Relaxed structures: GaAs0.5Sb0.5/AlAs on In0.045Ga0.955As(001)

Each layer is strained to the substrate's lattice, and an alloy is one quasirandom cell.

Bulk AlAs, strained in its (001) plane (AlAs), relaxed in r2SCAN+rVV10:
{"group": "I-4m2", "cell": {"a": 4.01, "c": 5.659}, "sites": [["Al", "2a", 0, 0, 0], ["As", "2d", 0, 0.5, 0.75]]}

A superlattice of the two layers (24 Al, 38 As, 24 Ga and 10 Sb atoms), relaxed in r2SCAN:
96
Lattice="8.02 0 0 0 8.02 0 0 0 35.1635" pbc="T T T"
Ga 8.015 0.021 0.826
Ga 4.09 4.012 0.793
Ga 7.954 3.984 0.76
Ga 4.011 0 0.859
As 1.987 0.022 2.274
As 6.028 0.013 2.266
Sb 1.996 4 2.322
As 6.036 3.992 2.264
Ga 6.02 1.998 3.725
Ga 6.073 6.015 3.658
Ga 2.004 1.896 3.843
Ga 1.915 6.137 3.778
As 4.048 1.952 5.216
As 7.986 1.97 5.21
As 7.969 6.056 5.205
Sb 4.032 6.044 5.269
Ga 8.012 4.014 6.574
Ga 7.932 0.004 6.691
Ga 4.007 3.877 6.696
Ga 4.119 0.11 6.817
Sb 1.978 0.037 8.289
As 6.064 0.051 8.267
Sb 1.962 3.964 8.271
Sb 6.048 3.981 8.27
Ga 6.016 6.135 9.729
Ga 6.113 1.905 9.85
Ga 2.015 6.005 9.851
Ga 1.888 2.005 9.972
Sb 4.04 1.971 11.432
As 7.97 1.954 11.429
Sb 7.983 6.043 11.411
Sb 4.057 6.06 11.43
Ga 7.909 3.899 12.879
Ga 8.018 0.09 13.01
Ga 4.145 4.013 13.004
Ga 4.005 0.008 13.13
Sb 1.975 3.985 14.426
As 1.962 0.048 14.499
As 6.052 0.034 14.489
As 6.07 3.972 14.483
Ga 6.123 6.016 15.855
Ga 1.881 6.098 15.922
Ga 2.003 1.948 16.041
Ga 6.026 1.999 15.974
As 4.03 1.988 17.436
As 8.007 1.994 17.444
Sb 4.02 6.023 17.379
As 7.995 6.03 17.434
Al 8.018 4.009 18.85
Al 8.001 0.004 18.875
Al 4.01 3.921 18.925
Al 4.03 0.08 18.951
As 1.986 0.013 20.314
As 1.985 3.995 20.312
As 6.034 3.997 20.316
As 6.036 0.014 20.351
Al 2.004 6.014 21.728
Al 6.016 6.008 21.74
Al 1.984 2.004 21.755
Al 6.035 2.013 21.768
As 0.003 2.007 23.198
As 4.007 2.007 23.161
As 0.003 6.013 23.163
As 4.007 6.013 23.158
Al 4.01 -0.001 24.585
Al 0.002 4.018 24.601
Al 4.008 4.011 24.588
Al 0.001 8.012 24.599
As 2.009 4.012 26.015
As 6.012 4.012 26.016
As 2.008 8.017 26.016
As 6.012 8.017 26.016
Al 2.006 2.007 27.436
Al 6.015 2.005 27.439
Al 2.007 6.013 27.438
Al 6.014 6.014 27.442
As 0.003 2.008 28.861
As 4.008 2.008 28.862
As 0.003 6.012 28.862
As 4.008 6.011 28.859
Al 0.009 0 30.28
Al 0.001 4.01 30.293
Al 4.01 4.012 30.289
Al 4.002 8.016 30.276
As 2.008 4.013 31.719
As 6.012 4.013 31.716
As 2.009 8.016 31.715
As 6.013 8.016 31.679
Al 2.017 2.004 33.136
Al 6.003 1.984 33.109
Al 6.016 6.035 33.124
Al 2.006 6.015 33.152
As 8.006 1.986 34.514
As 4.024 1.99 34.559
As 4.025 6.033 34.56
As 8.008 6.03 34.557
